Relaxed structures from a DFT study of randomly placed Ni vacancies in Ni2Al3 (P-3m1); 6.0 per 100 lattice sites, or 15% of the Ni sites

They can include metastable forms, forms that only their symmetry keeps from distorting, and reference structures, such as a clean host or a free molecule. Many lattices were held, and may come from another functional. Learned potentials proposed many of the starting structures, and made any amorphous part.

A periodic cell (120 Al and 68 Ni atoms), relaxed in PBEsol with the lattice free:
188
Lattice="-5.9864 10.3475 4.8596 11.9574 6.8939 -0.0097 -1.9779 3.4414 -14.5401" pbc="T T T"
Ni 7.947 9.185 -13.851
Ni 2.023 5.756 -13.824
Al 6.017 8.023 -12.854
Al 7.966 11.475 -12.854
Al 0.022 4.581 -12.838
Al -2.019 7.994 -12.789
Al 2.026 7.987 -12.809
Al 4.008 11.553 -12.839
Al -2.003 5.67 -11.355
Al 2.027 5.663 -11.359
Al 0 9.208 -11.38
Al 3.964 9.184 -11.407
Al 7.977 9.196 -11.411
Al 1.964 12.612 -11.391
Al 6.004 12.636 -11.402
Al -4.026 9.206 -11.347
Ni 0.016 4.641 -10.405
Ni 5.935 8.042 -10.426
Ni -0.001 11.429 -10.396
Ni 3.966 11.436 -10.41
Ni -3.955 11.478 -10.391
Ni 7.962 11.504 -10.416
Ni -1.981 14.935 -10.411
Ni 2.002 14.924 -10.397
Ni 6 14.915 -10.412
Ni 4.002 18.377 -10.406
Al -1.991 3.502 -9.715
Al -3.866 6.949 -9.689
Al 0.021 6.901 -9.724
Al 3.89 6.892 -9.691
Al -5.921 10.306 -9.695
Al -2.043 10.253 -9.672
Al 5.978 10.339 -9.69
Al -3.968 13.791 -9.694
Al 0.006 13.762 -9.685
Al 3.997 13.757 -9.715
Al 2.017 17.221 -9.709
Al 3.99 20.673 -9.672
Al 1.99 10.286 -9.635
Ni -0.031 9.145 -8.978
Ni 3.998 9.171 -8.964
Ni 7.993 9.219 -9.004
Ni -5.96 12.605 -8.975
Ni -1.988 12.604 -8.991
Ni 2.008 12.629 -8.978
Ni 6.03 12.657 -8.998
Ni -0.002 16.097 -8.988
Ni 4.022 16.075 -8.994
Al -0.009 4.607 -8.007
Al -1.995 8.03 -8.031
Al 5.973 8.036 -7.993
Al 2.011 8.116 -8.008
Al -3.977 11.533 -7.971
Al 0.019 11.482 -7.979
Al 3.992 11.48 -7.974
Al 7.968 11.481 -8.001
Al -1.975 14.926 -7.997
Al 2.01 14.924 -7.984
Al 5.969 14.915 -7.998
Al 3.982 18.389 -7.994
Al 2.018 5.771 -6.565
Al 7.981 9.171 -6.573
Al 5.991 12.642 -6.564
Al 0.005 16.091 -6.551
Al 3.99 16.111 -6.559
Al 0.026 2.306 -6.548
Al -1.985 5.771 -6.537
Al 6.025 5.755 -6.507
Al -3.96 9.202 -6.539
Al -0.02 9.178 -6.542
Al 3.994 9.179 -6.468
Al -1.979 12.647 -6.543
Al 2.001 12.642 -6.484
Al -5.983 12.653 -6.539
Ni 0.039 4.631 -5.578
Ni 1.981 8.011 -5.585
Ni 5.987 8.015 -5.558
Ni 9.978 8.046 -5.576
Ni -0.016 11.479 -5.569
Ni 4.011 11.51 -5.556
Ni 7.992 11.497 -5.583
Ni -1.962 14.955 -5.563
Ni 2.002 14.973 -5.556
Ni 6.001 14.961 -5.58
Ni 3.991 18.399 -5.558
Ni -1.994 8.053 -5.548
Ni -3.972 11.495 -5.545
Al 7.958 6.848 -4.908
Al 4.034 6.887 -4.863
Al 5.962 10.317 -4.92
Al 2.054 10.354 -4.937
Al -3.966 13.839 -4.862
Al 0.067 13.771 -4.896
Al 3.962 13.791 -4.903
Al -1.987 3.446 -4.846
Al 2.025 3.504 -4.796
Al -0.002 6.921 -4.806
Al -5.976 10.365 -4.811
Al -1.982 10.357 -4.794
Al 7.967 13.788 -4.816
Al 1.976 17.268 -4.838
Ni 7.941 9.158 -4.16
Ni 0.004 2.309 -4.14
Ni -1.988 5.746 -4.121
Ni 2.027 5.807 -4.108
Ni -3.981 9.201 -4.116
Ni 0.068 9.243 -4.093
Ni 5.952 12.623 -4.148
Ni -5.975 12.702 -4.124
Ni -1.96 12.701 -4.093
Ni -0.019 16.08 -4.124
Ni 3.982 16.08 -4.148
Al 3.969 4.611 -3.179
Al 5.982 8.021 -3.156
Al 9.954 8.041 -3.162
Al 2.033 8.075 -3.165
Al 0.053 11.529 -3.173
Al 3.988 11.486 -3.174
Al 7.967 11.484 -3.159
Al -0.008 4.605 -3.138
Al -1.982 8.056 -3.123
Al -3.984 11.515 -3.133
Al 5.985 14.94 -3.149
Al -1.969 14.977 -3.123
Al 1.995 14.976 -3.147
Al 3.994 18.402 -3.145
Al -0.008 2.301 -1.704
Al 1.978 5.707 -1.684
Al -1.984 5.76 -1.689
Al -3.964 9.219 -1.69
Al -0.001 9.215 -1.669
Al 3.924 9.165 -1.675
Al 7.969 9.202 -1.726
Al -1.989 12.631 -1.675
Al 1.944 12.612 -1.677
Al 5.979 12.643 -1.723
Al 4 16.095 -1.717
Al 5.935 5.721 -1.551
Ni 3.914 11.452 -0.751
Ni 0.004 4.61 -0.688
Ni 3.94 4.593 -0.713
Ni 5.928 8.046 -0.748
Ni 9.959 8.038 -0.729
Ni -1.947 8.069 -0.689
Ni -3.951 11.54 -0.691
Ni 7.972 11.495 -0.722
Ni 1.963 14.889 -0.72
Ni 5.982 14.944 -0.714
Al 5.964 10.356 -0.055
Al 1.976 3.413 -0.005
Al 5.972 3.48 -0.035
Al -3.969 6.907 0.006
Al 7.914 6.872 -0.048
Al 9.958 10.339 -0.017
Al -5.974 10.356 0.004
Al -0.045 13.814 0.034
Al 3.992 13.776 -0.034
Al 0.043 6.891 0.079
Al 3.979 6.873 0.068
Al 1.943 10.322 0.092
Al -1.968 10.377 0.073
Ni -0.013 2.292 0.731
Ni -1.995 5.735 0.735
Ni -3.991 9.206 0.718
Ni -0.021 9.179 0.726
Ni 4.01 9.184 0.731
Ni 7.952 9.173 0.687
Ni 5.977 12.642 0.684
Ni -1.997 12.677 0.72
Ni 2.007 12.668 0.726
Ni 3.963 16.083 0.697
Ni 2.006 5.688 0.771
Al 1.996 8.04 1.626
Al -0.002 11.508 1.634
Al -2.002 8.041 1.725
Al -4.001 11.51 1.725
Al 4.008 11.484 1.7
Al 7.957 11.479 1.694
Al 2.01 14.931 1.715
Al 5.968 14.934 1.7
Al -3.994 9.193 3.148
Al 0.026 9.191 3.133
Al -1.996 12.644 3.142
Al 1.984 12.605 3.13
Al 5.983 12.638 3.132
Al 3.995 16.097 3.137
Ni 1.993 14.923 4.122
Ni -3.994 11.479 4.154

A periodic cell (120 Al and 68 Ni atoms), relaxed in PBEsol with the lattice free:
188
Lattice="3.9782 -6.8802 9.6834 -11.9709 -6.8997 0.0009 5.9797 -10.3382 -9.7015" pbc="T T T"
Al -0.103 -13.79 -9.644
Ni 3.987 -11.5 -8.976
Al -4.031 -16.1 -8.038
Al 2.017 -12.654 -7.972
Al -2.012 -12.603 -8.032
Al 3.996 -9.23 -7.979
Al -3.997 -18.393 -6.573
Al -6.005 -14.913 -6.578
Al 1.979 -14.916 -6.46
Al -0.014 -11.555 -6.501
Al 3.982 -11.484 -6.469
Al -2.024 -14.914 -6.447
Ni -4.033 -16.096 -5.585
Ni -0.033 -16.106 -5.591
Ni 6.004 -12.65 -5.565
Ni -5.987 -12.644 -5.583
Ni -2.02 -12.6 -5.589
Ni 1.96 -12.605 -5.575
Ni 3.966 -9.161 -5.557
Al -2.028 -17.19 -4.893
Al 1.989 -17.162 -4.906
Al -3.969 -13.811 -4.89
Al -0.027 -13.79 -4.865
Al 3.937 -13.748 -4.921
Al -5.973 -10.352 -4.852
Al 1.961 -10.357 -4.867
Al 5.911 -10.369 -4.892
Al -1.898 -10.331 -4.863
Al -7.974 -13.775 -4.837
Al 0.003 -6.965 -4.835
Ni -5.979 -14.954 -4.154
Ni 5.939 -14.902 -4.153
Ni -3.958 -11.51 -4.154
Ni -4.012 -18.366 -4.147
Ni -0.004 -18.341 -4.124
Ni -7.982 -11.488 -4.15
Ni -2 -8.06 -4.132
Ni 2.008 -8.08 -4.128
Al -2.012 -19.507 -3.174
Al -4.023 -16.096 -3.166
Al 3.992 -16.065 -3.163
Al -0.016 -16.046 -3.187
Al -1.989 -12.663 -3.183
Al 1.958 -12.675 -3.202
Al 5.994 -12.657 -3.161
Al -5.984 -12.642 -3.159
Al 0.018 -9.141 -3.185
Al -7.971 -9.198 -3.145
Al -3.997 -9.211 -3.148
Al 3.985 -9.141 -3.14
Al -1.996 -5.775 -3.109
Al 2.006 -5.779 -3.136
Al -2.015 -21.803 -1.697
Al -4.003 -18.386 -1.709
Al -0.024 -18.385 -1.703
Al 4.015 -18.381 -1.712
Al -2.01 -14.955 -1.705
Al 1.987 -14.956 -1.696
Al -5.973 -14.926 -1.718
Al 5.989 -14.944 -1.702
Al -7.992 -11.48 -1.718
Al -3.999 -11.495 -1.726
Al -0.021 -11.452 -1.736
Al 3.991 -11.492 -1.737
Al -2.008 -8.1 -1.673
Al -5.996 -8.031 -1.71
Al 0.047 -4.567 -1.709
Al 1.979 -8.03 -1.618
Ni -1.991 -12.639 -0.752
Ni 1.98 -12.621 -0.779
Ni -3.978 -16.099 -0.73
Ni -0.012 -16.113 -0.743
Ni 3.965 -16.101 -0.732
Ni 8.004 -16.05 -0.713
Ni -5.995 -12.635 -0.722
Ni 5.987 -12.638 -0.73
Ni -7.995 -9.168 -0.709
Ni -4.006 -9.168 -0.722
Ni -0.027 -9.175 -0.728
Ni 4.006 -9.206 -0.737
Ni -6.01 -5.727 -0.703
Ni 1.972 -5.713 -0.71
Ni -0.01 -2.305 -0.697
Al 1.99 -10.276 -0.062
Al 3.931 -6.917 -0.054
Al 0.003 -20.694 -0.02
Al -2.011 -17.281 0.044
Al 1.995 -17.278 0.007
Al -5.991 -17.228 -0.021
Al 5.987 -17.234 -0.014
Al -3.997 -13.781 -0.005
Al -0.001 -13.778 0.011
Al 3.977 -13.778 -0.015
Al -9.975 -10.333 0.04
Al -6.006 -10.331 -0.029
Al -2.015 -10.295 -0.036
Al -11.931 -6.898 0.025
Al -3.908 -6.877 -0.034
Al -0.037 -6.92 -0.012
Al -8.026 -6.812 0
Al -2.002 -3.51 0.01
Al -3.975 -20.655 0.061
Ni -2 -21.839 0.696
Ni -4.03 -18.363 0.698
Ni 0.006 -18.375 0.692
Ni 3.984 -18.393 0.711
Ni -6.022 -14.924 0.694
Ni -2.001 -14.931 0.702
Ni 2 -14.938 0.719
Ni 5.957 -14.941 0.718
Ni -7.99 -11.52 0.699
Ni -3.982 -11.462 0.689
Ni 3.96 -11.464 0.692
Ni -0.006 -11.438 0.689
Ni -9.951 -8.032 0.704
Ni -5.986 -8.007 0.691
Ni -4.027 -4.608 0.721
Ni 0.002 -4.64 0.711
Al -2.002 -19.525 1.593
Al -4.012 -16.07 1.698
Al -0.014 -16.072 1.693
Al 3.977 -16.104 1.712
Al -5.993 -12.628 1.689
Al -1.997 -12.617 1.683
Al 1.978 -12.596 1.673
Al 5.951 -12.598 1.693
Al -7.967 -9.199 1.695
Al -4.033 -9.194 1.685
Al 0.007 -9.201 1.681
Al 4.005 -9.204 1.693
Al -5.932 -5.763 1.722
Al -2.026 -5.682 1.665
Al 2.006 -5.723 1.7
Al -0.023 -2.297 1.719
Al -3.997 -18.389 3.117
Al -0.045 -18.37 3.109
Al -5.995 -14.926 3.136
Al -2.001 -14.924 3.127
Al 1.935 -14.889 3.126
Al 6.013 -14.889 3.125
Al -7.971 -11.488 3.141
Al -3.995 -11.493 3.127
Al -0.003 -11.506 3.137
Al 3.967 -11.493 3.143
Al -6 -8.059 3.133
Al -2.003 -8.015 3.119
Al 2 -8.036 3.142
Al -0.002 -4.603 3.133
Ni -4 -16.083 4.129
Ni 0.009 -16.082 4.133
Ni 1.998 -12.655 4.132
Ni -5.994 -12.629 4.124
Ni -2.006 -12.624 4.129
Ni 5.95 -12.648 4.133
Ni -7.983 -9.188 4.124
Ni -3.983 -9.169 4.1
Ni -0.011 -9.17 4.099
Ni 3.973 -9.177 4.123
Ni -1.975 -5.748 4.121
Ni 1.996 -5.749 4.13
Al -4.002 -13.78 4.83
Al -9.965 -10.351 4.844
Al -5.982 -10.32 4.816
Al -1.997 -10.327 4.847
Al 1.981 -10.34 4.836
Al 5.962 -10.337 4.844
Al -7.984 -13.78 4.858
Al -0.019 -13.782 4.858
Al -0.002 -6.883 4.871
Ni -2.012 -14.925 5.545
Ni -5.994 -14.926 5.558
Ni -7.962 -11.484 5.585
Ni -4.003 -11.474 5.558
Ni -0.001 -11.485 5.567
Ni 3.962 -11.498 5.563
Ni -2.024 -8.017 5.56
Ni 1.988 -8.037 5.565
Al -2.035 -12.625 6.543
Al -3.986 -9.176 6.522
Al 0 -9.165 6.54
Al 3.961 -9.173 6.54
Al -5.963 -12.632 6.553
Al 1.977 -5.732 6.554
Al -6.005 -14.979 7.976
Al -4 -11.445 8.032
Al -0.089 -11.442 7.985
Al 1.98 -8.028 8
Ni -0.016 -9.215 8.996

A periodic cell (120 Al and 68 Ni atoms), relaxed in PBEsol with the lattice free:
188
Lattice="3.9855 -6.9036 9.7154 9.9353 -3.4495 -9.7017 9.9543 10.3614 4.8661" pbc="T T T"
Al 9.948 -3.438 -9.662
Al 11.964 -2.29 -8.008
Al 9.952 -1.199 -6.559
Ni 7.962 -2.271 -5.551
Ni 11.93 -2.268 -5.558
Ni 13.897 1.239 -5.593
Al 9.941 -3.455 -4.816
Al 11.912 0.042 -4.849
Al 17.823 3.504 -4.847
Ni 11.935 -4.593 -4.135
Ni 5.984 -1.139 -4.138
Ni 9.939 -1.14 -4.142
Ni 13.958 -1.137 -4.15
Ni 11.944 2.328 -4.114
Ni 15.893 2.278 -4.121
Ni 17.877 5.776 -4.127
Al 10.02 1.117 -3.184
Al 15.963 4.566 -3.161
Al 9.935 -5.77 -3.136
Al 13.946 -5.732 -3.13
Al 7.939 -2.283 -3.13
Al 11.952 -2.289 -3.135
Al 15.874 -2.342 -3.128
Al 13.912 1.163 -3.149
Al 17.886 1.21 -3.13
Al 19.879 4.609 -3.122
Al 7.952 -4.602 -1.704
Al 11.923 -4.606 -1.702
Al 9.958 -1.143 -1.694
Al 13.916 -1.114 -1.698
Al 7.984 2.293 -1.74
Al 11.934 2.304 -1.682
Al 15.889 2.302 -1.684
Al 13.916 5.727 -1.714
Al 17.909 5.777 -1.683
Al 5.967 -1.168 -1.616
Ni 9.939 -5.756 -0.7
Ni 13.899 -5.769 -0.703
Ni 3.934 -2.332 -0.71
Ni 7.989 -2.312 -0.705
Ni 11.946 -2.293 -0.696
Ni 15.93 -2.263 -0.731
Ni 17.911 1.131 -0.705
Ni 5.992 1.218 -0.732
Ni 9.925 1.177 -0.717
Ni 13.922 1.151 -0.683
Ni 11.906 4.607 -0.717
Ni 15.901 4.608 -0.704
Ni 19.895 4.608 -0.685
Al 13.979 -3.474 -0.062
Al 4.034 -0.013 -0.051
Al 11.915 -6.919 0.011
Al 9.974 -3.459 0.031
Al 5.976 -3.383 -0.007
Al 7.894 -0.031 -0.019
Al 11.918 0.007 0.026
Al 15.93 0 0.041
Al 19.886 -0.01 0.046
Al 9.884 3.481 -0.01
Al 13.909 3.458 0.029
Al 17.9 3.45 -0.01
Al 11.938 6.913 0.028
Al 15.919 6.911 0.029
Ni 13.941 -8.015 0.741
Ni 7.944 -4.585 0.712
Ni 11.98 -4.609 0.734
Ni 2.019 -1.155 0.709
Ni 13.941 -1.173 0.737
Ni 9.908 -1.133 0.734
Ni 4 2.323 0.7
Ni 7.944 2.265 0.733
Ni 15.914 2.301 0.729
Ni 19.889 2.298 0.728
Ni 9.931 5.764 0.737
Ni 13.913 5.756 0.739
Ni 17.903 5.754 0.731
Ni 17.906 -1.222 0.764
Ni 11.91 2.313 0.755
Al 11.927 -9.196 1.719
Al 9.947 -5.759 1.714
Al 17.911 -5.758 1.704
Al 13.922 -5.737 1.738
Al 3.949 -2.311 1.716
Al 7.986 -2.32 1.721
Al 11.952 -2.315 1.709
Al 15.908 -2.301 1.711
Al 19.889 -2.325 1.726
Al 17.896 1.125 1.729
Al 5.966 1.204 1.706
Al 9.903 1.153 1.719
Al 13.927 1.159 1.726
Al 21.879 1.167 1.724
Al 7.994 4.554 1.658
Al 11.919 4.616 1.716
Al 15.926 4.594 1.724
Al 13.947 8.091 1.724
Al 1.975 -1.133 3.148
Al 3.982 2.33 3.15
Al 5.998 5.763 3.147
Al 9.962 -8.055 3.163
Al 7.98 -4.601 3.158
Al 11.892 -4.565 3.21
Al 15.897 -4.543 3.186
Al 9.981 -1.187 3.165
Al 17.884 -1.155 3.23
Al 5.985 -1.143 3.155
Al 13.893 -1.101 3.17
Al 7.938 2.336 3.221
Al 11.929 2.307 3.176
Al 15.899 2.294 3.174
Al 19.882 2.285 3.169
Al 9.91 5.786 3.158
Al 13.956 5.77 3.161
Al 11.922 9.208 3.16
Ni 3.995 -2.298 4.139
Ni 7.979 -2.273 4.145
Ni 5.997 1.138 4.137
Ni 7.989 4.629 4.141
Ni 9.97 -5.767 4.156
Ni 5.97 -5.749 4.152
Ni 11.984 -2.283 4.155
Ni 17.892 1.113 4.171
Ni 21.872 1.141 4.172
Ni 13.886 1.179 4.171
Ni 15.891 4.609 4.163
Ni 9.933 8.052 4.16
Al 7.959 -6.918 4.825
Al 3.983 0.001 4.842
Al 6.006 3.445 4.818
Al 11.997 -6.809 4.878
Al 10.011 -3.483 4.872
Al 13.929 -3.497 4.87
Al 2 -3.446 4.852
Al 5.99 -3.439 4.861
Al 17.924 -3.314 4.894
Al 15.92 -0.064 4.888
Al 19.841 -0.082 4.894
Al 11.889 0.021 4.891
Al 8.028 0.075 4.877
Al 9.963 3.443 4.866
Al 13.89 3.493 4.924
Al 17.893 3.456 4.851
Al 11.918 6.838 4.888
Ni 3.992 -4.598 5.563
Ni 7.994 -4.604 5.57
Ni 9.953 -1.185 5.597
Ni 13.917 -1.159 5.594
Ni 5.995 -1.123 5.579
Ni 11.914 2.302 5.586
Ni 15.913 2.28 5.584
Ni 19.877 2.272 5.586
Ni 9.905 5.766 5.575
Ni 13.969 5.796 5.584
Al 15.875 -2.336 6.518
Al 10 1.118 6.533
Al 11.937 4.618 6.487
Al 5.986 -5.756 6.573
Al 9.896 -5.82 6.58
Al 7.947 -2.29 6.569
Al 11.933 -2.283 6.609
Al 13.909 1.164 6.582
Al 17.894 1.195 6.588
Al 15.941 4.61 6.581
Al 3.981 -4.612 8.005
Al 7.963 -4.588 8.004
Al 13.981 -1.113 8.015
Al 8 2.284 8.008
Al 11.94 2.335 8.014
Al 15.895 2.305 8.02
Al 9.98 5.75 8.003
Al 13.924 5.737 8.009
Al 5.991 -1.161 8.089
Al 9.902 -1.111 8.072
Ni 5.977 -5.749 9.007
Ni 8.004 -2.322 9.006
Ni 13.912 1.136 9.022
Ni 17.91 1.128 9.003
Ni 9.966 1.155 8.99
Ni 11.938 4.608 9.006
Al 5.979 -3.407 9.669
Al 10.042 -3.35 9.708
Al 7.956 -0.059 9.708
Al 11.889 -0.09 9.696
Al 13.923 3.45 9.742
Ni 11.926 2.265 10.446
Ni 15.929 2.309 10.437
Al 13.929 1.164 11.427
Al 11.989 2.343 12.87
